Relaxed point defects in Ca3Si2P4 (P21/c)

Each is one defect in a periodic cell, named by the atoms that it adds and removes. Nearby atoms may have rearranged, and its site needn't be the most stable one. Unless it was free, the lattice is the bulk crystal's, which may come from another functional.

K in place of one Ca atom (Ca35KP48Si24, charge +1), relaxed in r2SCAN:
108
Lattice="-9.6652 0 6.4334 1.9447 0 12.8744 0 17.2406 0" pbc="T T T"
P -0.244 11.82 1.418
P -0.666 7.549 1.546
P -0.604 16.208 1.669
P -1.667 3.422 2.323
Ca -2.788 11.801 3.136
Ca -3.098 16.032 3.139
Ca -3.08 7.776 3.159
Ca 0.502 1.068 3.324
Si -3.207 1.949 3.319
Ca 0.324 5.519 3.304
Si 0.132 15.033 3.41
Si -3.39 4.561 3.516
P -4.993 3.348 4.64
P -1.542 14.031 4.648
P -5.417 12.052 4.659
P -2.027 0.974 4.835
P -5.521 16.07 4.752
P -5.406 7.39 4.874
P -1.853 9.714 4.872
P -2.17 5.605 5.005
Si -7.21 12.783 5.887
Si -0.116 12.791 5.884
Si -3.927 6.429 6.236
Ca -4.345 9.694 6.352
Ca -4.101 14.062 6.369
Ca -4.407 0.91 6.483
K -8.255 3.2 6.536
Ca -1.058 3.172 6.484
Ca -7.846 7.527 6.488
Ca -0.722 7.609 6.516
Ca -0.748 16.185 6.509
Ca -7.84 16.258 6.471
Si -8.227 10.825 6.613
Si -1.147 10.856 6.629
Si -4.844 4.403 6.943
P -2.827 11.828 7.865
P -6.715 13.809 7.87
P 0.381 13.786 7.882
P -3.228 7.56 7.997
P -6.771 9.781 7.95
P 0.313 9.832 7.975
P 0.324 1.172 8.08
P -3.161 16.138 8.114
P -6.696 1.102 8.176
P -3.538 3.141 8.239
P -6.633 5.222 8.171
P 0.257 5.171 8.19
Si -8.503 13.079 9.094
Si -1.404 13.059 9.117
Si -5.268 2.17 9.482
Ca -5.642 7.642 9.619
Ca 1.379 7.655 9.602
Ca -5.381 11.789 9.55
Ca -5.639 16.125 9.615
Ca 1.394 16.114 9.556
Ca -2.065 1.041 9.732
Ca -2.339 5.444 9.739
Ca -9.089 9.628 9.666
Ca -2.016 9.636 9.687
Si -2.445 15 9.864
Si -6.254 4.171 10.162
Si 0.79 4.177 10.189
P -8.002 12.061 11.08
P -0.893 12.054 11.104
P -4.124 13.996 11.079
P -1.011 16.046 11.224
P -8.1 16.061 11.207
P -4.536 1.051 11.251
P -0.946 7.446 11.345
P -7.972 7.466 11.321
P -4.449 9.726 11.293
P -8.07 3.44 11.394
P -0.979 3.402 11.467
P -4.867 5.412 11.456
Si -2.683 12.785 12.324
Si -6.557 6.402 12.686
Si 0.549 6.423 12.659
Ca -6.989 0.984 12.845
Ca -6.92 9.719 12.795
Ca 0.173 9.701 12.789
Ca -6.676 14.044 12.797
Ca 0.45 14.069 12.803
Ca 0.043 0.936 12.866
Ca -3.391 7.629 12.908
Ca -3.387 16.164 12.894
Ca -3.69 3.167 12.961
Si -3.725 10.855 13.057
Si -7.605 4.446 13.407
Si -0.633 4.535 13.387
P -5.398 11.825 14.304
P -2.195 13.796 14.313
P -5.851 7.563 14.434
P -2.268 9.829 14.401
P -2.38 5.387 14.546
P -5.78 16.134 14.523
P -2.359 1.079 14.551
P -6.208 3.19 14.678
Si -3.981 13.068 15.552
Si -7.907 2.174 15.907
Ca -7.93 11.791 16.026
Ca -4.92 5.435 16.14
Ca -4.596 9.619 16.117
Ca -4.757 1.029 16.164
Si -5.028 15.015 16.282
P -6.689 14.029 17.531
P -7.246 0.954 17.616
P -7.007 9.675 17.74
P -7.486 5.508 17.789

K in place of one Ca atom (Ca71KP96Si48, charge -1), relaxed in r2SCAN:
216
Lattice="9.0364 0 12.8769 0 17.2406 0 -16.7569 0 6.4309" pbc="T T T"
P -0.24 11.829 1.423
P -0.709 7.563 1.562
P -4.185 1.166 1.68
P -0.584 16.178 1.656
P -4.272 5.189 1.785
P -1.118 3.2 1.852
Si -5.915 13.077 2.665
Si 1.178 13.077 2.667
Si -2.768 2.218 3.052
Ca -2.783 11.789 3.131
Ca -3.07 16.167 3.137
Ca -3.126 7.613 3.183
Ca -6.534 9.619 3.245
Ca 0.56 9.61 3.241
Ca -6.596 1.077 3.291
Ca 0.514 1.094 3.273
Ca 0.248 5.438 3.263
Ca -6.882 5.456 3.295
Si -6.948 15.029 3.398
Si 0.149 15.031 3.404
Si -3.783 4.17 3.779
P -8.619 14.034 4.641
P -1.529 14.033 4.643
P -5.413 12.061 4.651
P 1.678 12.057 4.654
P -9.073 1.061 4.781
P -1.997 1.061 4.785
P -5.5 16.06 4.752
P 1.587 16.058 4.766
P -12.533 7.441 4.903
P -5.448 7.447 4.899
P 1.644 7.439 4.901
P -8.957 9.686 4.865
P -1.867 9.681 4.867
P -5.566 3.449 5.014
P 1.574 3.446 4.999
P -12.575 3.455 4.975
P -9.392 5.434 5.002
P -2.338 5.41 5.007
Si -14.295 12.783 5.878
Si -7.199 12.787 5.884
Si -0.11 12.785 5.884
Si -11.078 6.404 6.255
Si -4.004 6.406 6.252
Si 3.09 6.41 6.26
Ca -11.51 1.012 6.412
Ca -4.418 1.005 6.402
Ca 2.681 1.002 6.401
Ca -11.447 9.692 6.357
Ca -4.354 9.696 6.356
Ca 2.732 9.695 6.354
Ca -11.171 14.077 6.351
Ca -4.072 14.074 6.352
Ca 3.016 14.074 6.355
K -15.311 3.196 6.48
Ca -8.176 3.173 6.521
Ca -1.061 3.169 6.5
Ca -14.973 7.525 6.511
Ca -7.873 7.544 6.51
Ca -0.785 7.534 6.506
Ca -7.819 16.247 6.464
Ca -14.915 16.264 6.462
Ca -0.732 16.251 6.46
Si -15.323 10.831 6.611
Si -8.229 10.834 6.616
Si -1.139 10.832 6.617
Si -12.126 4.462 6.985
Si -5.043 4.46 6.992
Si 2.058 4.457 6.988
P -9.902 11.827 7.857
P -2.814 11.826 7.858
P 4.271 11.828 7.858
P -13.792 13.796 7.865
P -6.694 13.801 7.871
P 0.389 13.802 7.872
P -10.346 7.568 8
P -3.272 7.559 8.002
P 3.814 7.566 8.009
P -13.877 9.8 7.965
P -6.78 9.802 7.97
P 0.304 9.797 7.97
P -6.734 1.18 8.119
P 0.352 1.181 8.118
P -10.231 16.172 8.087
P -3.157 16.179 8.087
P 3.929 16.174 8.09
P -13.768 1.085 8.167
P -10.7 3.207 8.231
P -3.618 3.21 8.225
P 3.47 3.209 8.237
P -6.824 5.185 8.227
P 0.265 5.179 8.218
P -13.838 5.265 8.266
Si -8.482 13.071 9.101
Si -1.397 13.075 9.102
Si 5.688 13.075 9.104
Si -12.375 2.19 9.475
Si -5.289 2.215 9.471
Si 1.798 2.214 9.472
Ca -12.77 7.631 9.632
Ca -5.7 7.62 9.626
Ca 1.389 7.62 9.624
Ca -12.455 11.787 9.565
Ca -5.355 11.789 9.571
Ca 1.727 11.789 9.571
Ca -12.712 16.142 9.601
Ca -5.643 16.169 9.578
Ca 1.446 16.166 9.573
Ca -9.164 1.083 9.731
Ca -2.075 1.082 9.73
Ca 5.023 1.08 9.732
Ca -9.456 5.45 9.736
Ca -2.36 5.449 9.734
Ca 4.74 5.454 9.738
Ca -9.106 9.613 9.68
Ca -2.017 9.616 9.682
Ca 5.069 9.622 9.686
Si -9.508 15.025 9.833
Si -2.427 15.028 9.836
Si 4.655 15.026 9.842
Si -13.382 4.174 10.198
Si -6.32 4.166 10.209
Si 0.767 4.165 10.207
P -7.983 12.05 11.086
P -0.898 12.059 11.09
P 6.195 12.062 11.092
P -11.185 14.025 11.071
P -4.099 14.033 11.077
P 2.981 14.027 11.082
P -11.629 1.062 11.241
P -4.558 1.066 11.222
P 2.527 1.061 11.219
P -8.068 16.059 11.191
P -0.981 16.063 11.188
P 6.1 16.058 11.187
P -8.021 7.44 11.338
P -0.934 7.442 11.336
P 6.121 7.468 11.343
P -11.534 9.687 11.301
P -4.44 9.683 11.305
P 2.64 9.689 11.306
P -8.105 3.442 11.436
P -1.022 3.442 11.437
P 6.078 3.448 11.446
P 2.188 5.415 11.445
P -11.98 5.416 11.477
P -4.901 5.414 11.451
Si -9.773 12.779 12.311
Si -2.684 12.785 12.323
Si 4.407 12.786 12.323
Si -6.577 6.404 12.695
Si 0.515 6.408 12.688
Si 7.588 6.424 12.674
Ca -6.988 1.001 12.846
Ca 0.103 1.003 12.843
Ca 7.208 1.011 12.847
Ca -6.928 9.692 12.797
Ca 0.16 9.698 12.795
Ca 7.25 9.7 12.799
Ca -6.642 14.066 12.783
Ca 0.441 14.072 12.792
Ca 7.545 14.082 12.787
Ca -10.455 7.539 12.947
Ca -10.403 16.246 12.894
Ca -3.301 16.247 12.906
Ca 3.786 16.245 12.903
Ca -10.738 3.171 12.954
Ca -3.651 3.171 12.969
Ca 3.454 3.168 12.951
Ca -3.361 7.537 12.957
Ca 3.723 7.546 12.954
Si -10.811 10.836 13.049
Si -3.713 10.832 13.057
Si 3.375 10.835 13.057
Si -7.613 4.452 13.43
Si -0.511 4.455 13.423
Si 6.569 4.464 13.442
P -5.386 11.822 14.298
P 1.703 11.829 14.299
P -9.281 13.79 14.298
P -2.181 13.8 14.309
P 4.909 13.801 14.31
P -5.845 7.558 14.439
P 1.238 7.564 14.438
P -9.364 9.809 14.399
P -2.266 9.799 14.41
P 4.82 9.803 14.413
P -9.328 1.183 14.526
P -5.722 16.163 14.503
P 1.355 16.174 14.524
P -2.214 1.185 14.558
P -9.41 5.169 14.645
P -6.2 3.202 14.673
P 0.917 3.204 14.651
P -2.29 5.181 14.658
Si -3.972 13.078 15.541
Si -7.881 2.178 15.917
Si -0.756 2.218 15.905
Ca -8.305 7.648 16.035
Ca -7.932 11.788 16.008
Ca -0.843 11.791 16.013
Ca -8.249 16.122 15.959
Ca -1.13 16.173 16.017
Ca -1.183 7.621 16.066
Ca -4.592 9.609 16.126
Ca -4.667 1.086 16.176
Ca -4.938 5.441 16.193
Si -5.007 15.03 16.271
Si -8.884 4.172 16.642
Si -1.771 4.17 16.649
P -3.467 12.057 17.525
P -6.674 14.027 17.511
P -7.186 0.915 17.572
P -3.558 16.065 17.62
P -7.02 9.685 17.739
P -7.521 5.539 17.804

K in place of one Ca atom (Ca71KP96Si48, atomic moments summing to 0.5 μB), relaxed in r2SCAN:
216
Lattice="9.0364 0 12.8769 0 17.2406 0 -16.7569 0 6.4309" pbc="T T T"
P -0.238 11.826 1.423
P -0.703 7.562 1.557
P -4.18 1.167 1.676
P -0.583 16.182 1.656
P -1.111 3.197 1.844
P -4.265 5.186 1.779
Si -5.914 13.076 2.663
Si 1.179 13.075 2.667
Si -2.758 2.213 3.045
Ca -2.785 11.786 3.133
Ca -3.07 16.163 3.134
Ca -3.123 7.612 3.177
Ca -6.533 9.617 3.245
Ca 0.562 9.608 3.243
Ca -6.591 1.079 3.289
Ca 0.519 1.097 3.272
Ca 0.255 5.435 3.256
Ca -6.875 5.455 3.288
Si -6.947 15.03 3.397
Si 0.149 15.033 3.403
Si -3.776 4.169 3.772
P -8.617 14.034 4.642
P -1.527 14.034 4.641
P -5.412 12.06 4.65
P 1.679 12.057 4.654
P -5.497 16.061 4.749
P -9.067 1.061 4.776
P -1.991 1.06 4.78
P 1.59 16.058 4.763
P -12.528 7.437 4.9
P -5.443 7.444 4.894
P 1.648 7.435 4.898
P -8.955 9.682 4.865
P -1.866 9.676 4.868
P -5.561 3.45 5.007
P 1.579 3.447 4.994
P -12.571 3.455 4.971
P -9.386 5.433 4.997
P -2.331 5.409 4.998
Si -14.293 12.781 5.877
Si -7.198 12.785 5.883
Si -0.109 12.784 5.883
Si -11.069 6.404 6.25
Si -3.995 6.407 6.244
Si 3.098 6.411 6.254
Ca -11.504 1.013 6.409
Ca -4.414 1.006 6.396
Ca 2.685 1.003 6.396
Ca -11.444 9.692 6.354
Ca -4.353 9.696 6.354
Ca 2.732 9.693 6.353
Ca -11.167 14.076 6.351
Ca -4.072 14.073 6.352
Ca 3.015 14.073 6.357
K -15.307 3.195 6.472
Ca -8.169 3.175 6.516
Ca -1.052 3.17 6.492
Ca -14.965 7.519 6.509
Ca -7.867 7.539 6.506
Ca -0.78 7.528 6.503
Ca -7.816 16.246 6.464
Ca -0.729 16.25 6.46
Ca -14.909 16.261 6.466
Si -15.325 10.826 6.612
Si -8.229 10.829 6.616
Si -1.14 10.828 6.617
Si -12.121 4.46 6.979
Si -5.037 4.459 6.984
Si 2.064 4.455 6.983
P -9.9 11.823 7.858
P -2.813 11.823 7.858
P 4.273 11.824 7.858
P -13.79 13.793 7.864
P -6.692 13.798 7.87
P 0.389 13.8 7.871
P -10.341 7.567 7.995
P -3.266 7.556 7.996
P 3.819 7.564 8.005
P -13.876 9.797 7.963
P -6.779 9.799 7.968
P 0.305 9.792 7.969
P -6.729 1.182 8.115
P 0.357 1.182 8.113
P -10.229 16.175 8.087
P -3.155 16.182 8.087
P 3.931 16.177 8.09
P -13.764 1.088 8.164
P -10.695 3.206 8.224
P -3.61 3.208 8.217
P 3.477 3.206 8.23
P -6.817 5.183 8.22
P 0.272 5.176 8.213
P -13.834 5.26 8.26
Si -8.48 13.07 9.1
Si -1.397 13.074 9.102
Si 5.69 13.073 9.104
Si -12.365 2.189 9.47
Si -5.279 2.213 9.465
Si 1.806 2.211 9.467
Ca -12.767 7.628 9.626
Ca -5.695 7.617 9.619
Ca 1.393 7.617 9.619
Ca -12.454 11.784 9.566
Ca -5.354 11.785 9.571
Ca 1.725 11.786 9.572
Ca -12.708 16.14 9.598
Ca -5.641 16.167 9.575
Ca 1.447 16.164 9.571
Ca -9.158 1.085 9.727
Ca -2.068 1.086 9.727
Ca 5.026 1.082 9.729
Ca -9.448 5.448 9.729
Ca -2.351 5.448 9.727
Ca 4.745 5.452 9.732
Ca -9.104 9.611 9.681
Ca -2.015 9.613 9.682
Ca 5.071 9.62 9.687
Si -9.507 15.027 9.832
Si -2.428 15.031 9.836
Si 4.655 15.027 9.84
Si -13.377 4.173 10.193
Si -6.313 4.166 10.202
Si 0.773 4.164 10.201
P -7.98 12.05 11.087
P -0.898 12.058 11.09
P 6.197 12.061 11.092
P -11.183 14.027 11.071
P -4.097 14.035 11.079
P 2.983 14.027 11.081
P -11.622 1.061 11.236
P -4.552 1.066 11.217
P 2.533 1.061 11.215
P -8.065 16.059 11.189
P -0.979 16.065 11.187
P 6.102 16.059 11.185
P -8.016 7.436 11.335
P -0.929 7.439 11.333
P 6.126 7.462 11.34
P -11.533 9.681 11.302
P -4.439 9.677 11.307
P 2.642 9.684 11.306
P -8.099 3.443 11.43
P -1.016 3.443 11.432
P 6.084 3.448 11.441
P -4.895 5.414 11.445
P 2.194 5.414 11.438
P -11.974 5.416 11.47
Si -9.771 12.778 12.311
Si -2.683 12.784 12.323
Si 4.408 12.785 12.322
Si -6.568 6.405 12.689
Si 0.523 6.409 12.682
Si 7.598 6.426 12.668
Ca -6.985 1.002 12.839
Ca 0.108 1.004 12.838
Ca 7.209 1.009 12.841
Ca -6.927 9.693 12.795
Ca 0.161 9.698 12.793
Ca 7.249 9.7 12.797
Ca -6.64 14.065 12.785
Ca 0.442 14.071 12.792
Ca 7.543 14.081 12.79
Ca -10.731 3.172 12.947
Ca 3.461 3.169 12.945
Ca -10.451 7.533 12.945
Ca -10.401 16.245 12.892
Ca -3.299 16.247 12.907
Ca 3.787 16.242 12.902
Ca -3.641 3.171 12.964
Ca -3.353 7.531 12.954
Ca 3.727 7.541 12.951
Si -10.811 10.831 13.049
Si -3.713 10.826 13.058
Si 3.375 10.83 13.057
Si -7.606 4.45 13.423
Si -0.505 4.454 13.418
Si 6.576 4.463 13.436
P -5.385 11.819 14.3
P 1.705 11.826 14.299
P -9.278 13.787 14.298
P -2.179 13.799 14.309
P 4.91 13.799 14.308
P -5.84 7.556 14.435
P 1.243 7.563 14.434
P -9.362 9.807 14.397
P -2.264 9.795 14.409
P 4.821 9.799 14.412
P -9.324 1.187 14.524
P -5.723 16.168 14.508
P 1.357 16.177 14.524
P -2.208 1.186 14.556
P 0.924 3.202 14.645
P -9.403 5.164 14.642
P -6.194 3.198 14.668
P -2.284 5.178 14.654
Si -3.97 13.077 15.541
Si -7.869 2.174 15.908
Si -0.747 2.216 15.9
Ca -8.304 7.649 16.027
Ca -7.932 11.785 16.011
Ca -0.841 11.789 16.013
Ca -8.251 16.117 15.956
Ca -1.126 16.17 16.015
Ca -1.178 7.618 16.061
Ca -4.588 9.607 16.128
Ca -4.655 1.09 16.175
Ca -4.928 5.438 16.187
Si -5.008 15.034 16.272
Si -8.878 4.169 16.637
Si -1.766 4.169 16.644
P -3.465 12.057 17.525
P -6.671 14.031 17.513
P -7.179 0.914 17.566
P -3.555 16.064 17.62
P -7.018 9.678 17.742
P -7.515 5.538 17.795

Ga in place of one Si atom (Ca36GaP48Si23, charge +1), loosely relaxed in r2SCAN:
108
Lattice="-9.6652 0 6.4334 1.9447 0 12.8744 0 17.2406 0" pbc="T T T"
P -0.263 11.807 1.451
P -0.7 7.558 1.573
P -0.589 16.186 1.641
P -1.044 3.211 1.79
Si -2.722 2.219 3.027
Ca -3.09 16.184 3.129
Ca -3.14 7.591 3.155
Ca -2.823 11.828 3.152
Ca 0.488 1.069 3.302
Ca 0.226 5.442 3.286
Si 0.09 15.019 3.397
Si -3.751 4.17 3.761
P -1.636 14.111 4.61
P -5.44 12.056 4.667
P -5.521 16.076 4.743
P -1.998 1.075 4.781
P -5.443 7.445 4.89
P -1.884 9.694 4.908
P -5.537 3.447 4.997
P -2.328 5.423 5.006
Si -7.224 12.795 5.902
Ga -0.064 12.934 5.86
Si -3.999 6.411 6.248
Ca -4.107 14.109 6.336
Ca -4.422 1.002 6.407
Ca -4.426 9.69 6.362
Ca -8.161 3.165 6.52
Ca -1.072 3.168 6.514
Ca -7.881 7.53 6.512
Ca -0.766 7.458 6.522
Ca -0.756 16.25 6.48
Ca -7.836 16.255 6.463
Si -8.251 10.826 6.628
Si -1.227 10.664 6.722
Si -5.032 4.456 6.985
P -2.757 11.856 7.825
P -6.719 13.811 7.881
P -3.261 7.575 7.989
P -6.796 9.79 7.972
P 0.311 9.804 7.988
P 0.426 13.829 7.977
P -6.746 1.177 8.126
P 0.345 1.185 8.119
P -3.177 16.174 8.098
P -3.618 3.208 8.228
P -6.82 5.187 8.214
P 0.277 5.186 8.219
Si -8.502 13.062 9.117
Si -1.359 13.097 9.148
Si -5.294 2.213 9.47
Ca -5.699 7.613 9.62
Ca -5.414 11.793 9.584
Ca -5.663 16.164 9.586
Ca 1.441 16.182 9.596
Ca -2.084 1.076 9.733
Ca -2.356 5.446 9.727
Ca 1.425 7.586 9.653
Ca -9.096 9.614 9.69
Ca -2.024 9.601 9.738
Si -2.452 15.028 9.847
Si -6.321 4.168 10.201
Si 0.771 4.168 10.209
P -7.944 12.023 11.062
P -0.915 12.047 11.119
P -4.12 14.021 11.077
P -4.572 1.062 11.221
P -8.102 16.024 11.197
P -0.998 16.055 11.197
P -8.026 7.45 11.333
P -0.926 7.448 11.33
P -4.439 9.687 11.304
P -8.11 3.439 11.43
P -1.02 3.446 11.432
P -4.903 5.422 11.443
Si -2.707 12.787 12.335
Si -6.578 6.408 12.683
Si 0.52 6.411 12.693
Ca -6.997 0.993 12.841
Ca 0.101 1.003 12.843
Ca -6.92 9.704 12.778
Ca 0.161 9.699 12.811
Ca -6.641 14.063 12.804
Ca 0.432 14.074 12.809
Ca -3.651 3.168 12.944
Ca -3.361 7.532 12.949
Ca -3.322 16.25 12.904
Si -3.718 10.825 13.07
Si -7.604 4.45 13.415
Si -0.516 4.454 13.42
P -5.404 11.815 14.297
P -2.21 13.807 14.314
P -5.849 7.565 14.428
P -2.267 9.794 14.421
P -2.229 1.19 14.546
P -5.744 16.179 14.526
P -2.309 5.184 14.646
P -6.19 3.207 14.661
Si -3.993 13.073 15.547
Si -7.868 2.218 15.901
Ca -4.602 9.618 16.119
Ca -7.931 11.812 16.058
Ca -4.656 1.087 16.162
Ca -4.925 5.443 16.157
Si -5.023 15.03 16.278
P -6.69 14.04 17.534
P -7.14 1.076 17.654
P -7.026 9.674 17.749
P -7.472 5.411 17.892

Ga in place of one Si atom (Ca36GaP48Si23, atomic moments summing to 0.5 μB), relaxed in r2SCAN:
108
Lattice="-9.6652 0 6.4334 1.9447 0 12.8744 0 17.2406 0" pbc="T T T"
P -0.246 11.823 1.436
P -0.699 7.559 1.567
P -0.578 16.187 1.634
P -1.042 3.211 1.789
Si -2.72 2.217 3.027
Ca -2.798 11.821 3.148
Ca -3.072 16.169 3.13
Ca -3.128 7.61 3.172
Ca 0.493 1.069 3.292
Ca 0.222 5.45 3.289
Si 0.108 15.019 3.396
Si -3.748 4.17 3.759
P -1.61 14.103 4.6
P -5.424 12.056 4.657
P -5.51 16.074 4.74
P -1.992 1.073 4.778
P -5.448 7.447 4.889
P -1.878 9.679 4.891
P -5.535 3.441 4.993
P -2.327 5.416 5.006
Si -7.208 12.794 5.891
Ga -0.096 12.819 5.869
Si -4.003 6.408 6.242
Ca -4.077 14.092 6.336
Ca -4.412 0.995 6.405
Ca -4.385 9.698 6.362
Ca -8.16 3.166 6.512
Ca -1.069 3.165 6.512
Ca -7.883 7.541 6.503
Ca -0.776 7.502 6.517
Ca -7.826 16.243 6.457
Ca -0.741 16.219 6.467
Si -8.236 10.832 6.623
Si -1.179 10.753 6.674
Si -5.032 4.453 6.98
P -2.793 11.836 7.86
P -6.699 13.811 7.866
P -3.269 7.561 7.989
P -6.783 9.781 7.957
P 0.308 9.78 7.988
P 0.41 13.833 7.963
P -6.741 1.179 8.115
P 0.346 1.18 8.118
P -3.166 16.175 8.096
P -3.614 3.208 8.226
P -6.821 5.187 8.21
P 0.274 5.185 8.216
Si -8.478 13.069 9.113
Si -1.373 13.093 9.132
Si -5.292 2.214 9.464
Ca -5.695 7.62 9.623
Ca 1.412 7.607 9.643
Ca -5.387 11.788 9.575
Ca -5.655 16.16 9.578
Ca 1.435 16.166 9.587
Ca -2.08 1.071 9.731
Ca -2.354 5.451 9.731
Ca -9.093 9.634 9.682
Ca -2.024 9.614 9.707
Si -2.447 15.026 9.851
Si -6.32 4.169 10.197
Si 0.773 4.168 10.204
P -7.909 12.028 11.041
P -0.912 12.052 11.114
P -4.123 14.029 11.082
P -4.57 1.065 11.216
P -8.089 16.052 11.181
P -0.996 16.064 11.201
P -0.93 7.45 11.336
P -8.025 7.451 11.331
P -4.436 9.679 11.308
P -8.109 3.439 11.428
P -1.017 3.442 11.431
P -4.902 5.417 11.442
Si -2.704 12.788 12.327
Si -6.577 6.409 12.681
Si 0.517 6.411 12.69
Ca -6.996 0.987 12.839
Ca 0.104 0.996 12.844
Ca -6.925 9.711 12.782
Ca 0.163 9.706 12.808
Ca -6.677 14.062 12.795
Ca 0.433 14.074 12.806
Ca -3.647 3.168 12.944
Ca -3.361 7.541 12.948
Ca -3.322 16.241 12.903
Si -3.719 10.829 13.064
Si -7.604 4.451 13.414
Si -0.515 4.454 13.418
P -5.401 11.822 14.296
P -2.201 13.803 14.307
P -5.849 7.56 14.43
P -2.267 9.797 14.418
P -2.227 1.186 14.548
P -5.743 16.174 14.524
P -2.306 5.186 14.646
P -6.188 3.207 14.659
Si -3.983 13.073 15.542
Si -7.867 2.214 15.898
Ca -7.945 11.807 16.032
Ca -4.604 9.625 16.117
Ca -4.655 1.077 16.16
Ca -4.928 5.448 16.161
Si -5.014 15.027 16.276
P -6.684 14.033 17.524
P -7.139 1.071 17.651
P -7.023 9.685 17.745
P -7.472 5.412 17.885
